SrCaCo4Al4N8 (P1)

This crystal was derived from CaMg2Al2N4 (Cm; itself a constructed crystal) by replacing 50% of the Ca by Sr in an ordered pattern, then replacing Mg by Co.

We optimised the atoms and lattice with plane-wave PBEsol in VASP. For comparison we relaxed it with the machine-learned potential SevenNet-0.

Computing times, on virtual CPUs of a shared Intel Xeon server
Method | k-points | One run
PBEsol (VASP) | 6×6×6 | 11 min on 16 CPUs
SevenNet-0 | n/a | under 1 s on 1 CPU
One run is the wall time to compute the 18-atom cell from scratch, at fixed geometry with those k-points, plus any analysis of its bands, orbitals and charges, which differs between methods.

The density of states is a broadened average over interpolated bands, and can be 20% or more from the value at the Fermi level itself. The spins were started parallel, and another order may lie lower.

The crystal is triclinic (P1). Its primitive cell in POSCAR format:
SrCaCo4Al4N8
1.0
0.3859 -5.8443 0.0786
-5.7998 -0.0065 -0.0583
1.675 -1.5674 -5.6886
N Co Al Sr Ca
8 4 4 1 1
Direct
0.1169 0.3185 0.8004
0.1199 0.3166 0.2989
0.3158 0.7944 0.1219
0.3113 0.7935 0.6178
0.6248 0.1151 0.8693
0.6329 0.1107 0.3749
0.7751 0.5991 0.2075
0.7747 0.6047 0.7053
0.4146 0.1889 0.6897
0.4183 0.1871 0.1972
0.2092 0.4588 0.0625
0.2027 0.4598 0.5638
0.7755 0.4118 0.9071
0.7779 0.4097 0.4097
0.5062 0.7933 0.3238
0.5022 0.7959 0.8215
0.9778 0.9369 0.9895
0.9916 0.9178 0.4806

At 0 K, SevenNet-0 finds no imaginary vibration at the zone centre.

Formation energy (eV/atom): PBEsol gives −0.709, SevenNet-0 gives −0.614
Spin moment per atom (μB): PBEsol gives 0.08
Volume per atom (Å³): PBEsol gives 10.78, SevenNet-0 gives 11.43
Bulk modulus (GPa): SevenNet-0 gives 114
Density of states within 0.4 eV of E_F (states/eV per atom): PBEsol gives 0.50

It has no band gap in PBEsol, and the states at the Fermi level are mainly Co d.